Relaxed structures: In0.625Ga0.375As0.875P0.125/In0.875Al0.125P on InP(001)

Each layer is strained to the substrate's lattice, and an alloy is one quasirandom cell.

A superlattice of the two layers (Al3As22Ga9In36P26), relaxed in r2SCAN:
96
Lattice="8.3226 0 0 0 8.3226 0 0 0 35.0354" pbc="T T T"
In 0.03 4.173 0.823
In 4.135 4.173 0.793
In 0.029 8.311 0.796
In 4.135 8.311 0.797
As 6.224 4.247 2.334
As 6.231 8.24 2.338
As 2.095 0.011 2.428
As 2.104 4.155 2.423
Ga 2.119 2.091 3.796
In 6.199 2.088 3.805
Ga 2.108 6.237 3.763
Ga 6.199 6.237 3.751
As 8.314 6.226 5.033
As 0.108 2.104 5.163
As 4.153 6.23 5.201
As 4.048 2.099 5.329
In 0.035 8.284 6.611
Ga 4.118 8.287 6.609
In 0.03 4.209 6.683
Ga 4.125 4.205 6.687
As 6.14 0.001 7.992
P 6.137 4.167 7.991
P 2.181 4.269 8.102
As 2.178 8.216 8.11
In 2.12 2.125 9.524
In 6.199 2.125 9.515
Ga 2.131 6.19 9.506
In 6.209 6.203 9.516
As 0.118 6.231 10.923
As 8.319 2.083 11.049
As 4.055 6.226 11.003
As 4.162 2.089 11.13
In 0.046 4.201 12.576
In 4.122 4.202 12.631
In 0.048 8.276 12.582
In 4.122 8.275 12.611
As 6.258 4.279 14.107
As 6.242 8.2 14.123
As 2.069 4.163 14.235
As 2.089 8.319 14.252
In 6.223 2.09 15.542
Ga 2.096 2.094 15.597
Ga 2.092 6.227 15.6
Ga 6.228 6.226 15.58
As 8.318 6.243 16.913
As 0.084 2.075 16.973
As 4.162 6.14 16.989
As 4.076 2.18 17.054
In 0.012 4.174 18.5
Al 4.142 4.172 18.505
In 0.017 8.305 18.508
In 4.146 8.305 18.49
P 6.136 4.158 19.839
P 6.239 0.004 19.932
P 2.182 4.17 19.887
P 2.085 8.32 19.978
In 2.099 2.102 21.411
In 6.223 2.101 21.371
In 2.097 6.224 21.398
In 6.223 6.222 21.358
P 8.309 6.231 22.821
P 4.183 2.082 22.885
P 8.3 2.091 22.855
P 4.173 6.242 22.851
In 4.188 4.18 24.324
In 8.295 4.179 24.317
In 4.187 8.305 24.327
In 8.295 8.303 24.322
P 2.08 4.162 25.73
P 2.089 0 25.759
P 6.242 4.266 25.829
P 6.23 8.218 25.857
In 2.105 2.097 27.201
In 6.222 2.096 27.196
In 2.102 6.225 27.203
Al 6.225 6.224 27.201
P 8.219 6.24 28.518
P 8.322 2.079 28.608
P 4.269 6.139 28.61
P 4.168 2.182 28.701
Al 4.187 4.179 30.018
In 8.301 4.182 30.019
In 4.187 8.302 30.021
In 8.299 8.299 30.018
P 2.184 4.176 31.346
P 6.139 4.163 31.408
P 2.079 8.314 31.441
P 6.246 0 31.505
In 2.097 2.106 32.869
In 6.228 2.106 32.924
In 2.096 6.22 32.869
In 6.228 6.219 32.922
P 0.016 2.1 34.368
P 4.146 2.083 34.383
P 0.025 6.224 34.351
P 4.138 6.242 34.365
